Relaxed crystal structures

La2Rh3Zn14 (R-3m), relaxed in r2SCAN:
{"group": "R-3m", "cell": {"a": 9.011, "c": 13.182}, "sites": [["La", "6c", 0, 0, 0.336], ["Zn", "6c", 0, 0, 0.1015], ["Rh", "9d", 0.5, 0, 0.5], ["Zn", "18f", 0.2878, 0, 0], ["Zn", "18h", 0.5005, 0.4995, 0.1533]]}

LaZrZn7 (R-3m), relaxed in r2SCAN:
{"group": "R-3m", "cell": {"a": 5.335, "c": 37.983}, "sites": [["La", "6c", 0, 0, 0.0554], ["Zr", "6c", 0, 0, 0.1528], ["Zn", "3b", 0, 0, 0.5], ["Zn", "6c", 0, 0, 0.2776], ["Zn", "6c", 0, 0, 0.3907], ["Zn", "9e", 0.5, 0, 0], ["Zn", "18h", 0.5037, 0.4963, 0.1131]]}

LaRu2Zn3 (P6/mmm), relaxed in r2SCAN:
{"group": "P6/mmm", "cell": {"a": 5.273, "c": 4.264}, "sites": [["La", "1a", 0, 0, 0], ["Ru", "2c", "1/3", "2/3", 0], ["Zn", "3g", 0.5, 0, 0.5]]}

LaRh2Zn3 (P6/mmm), relaxed in r2SCAN:
{"group": "P6/mmm", "cell": {"a": 5.428, "c": 4.101}, "sites": [["La", "1a", 0, 0, 0], ["Rh", "2c", "1/3", "2/3", 0], ["Zn", "3g", 0.5, 0, 0.5]]}

La3Zn11 (Immm), relaxed in r2SCAN:
{"group": "Immm", "cell": {"a": 4.501, "b": 8.87, "c": 13.508}, "sites": [["La", "2a", 0, 0, 0], ["La", "4i", 0, 0, 0.2962], ["Zn", "2d", 0.5, 0, 0.5], ["Zn", "4h", 0, 0.1827, 0.5], ["Zn", "8l", 0, 0.358, 0.3443], ["Zn", "8l", 0, 0.2824, 0.1382]]}
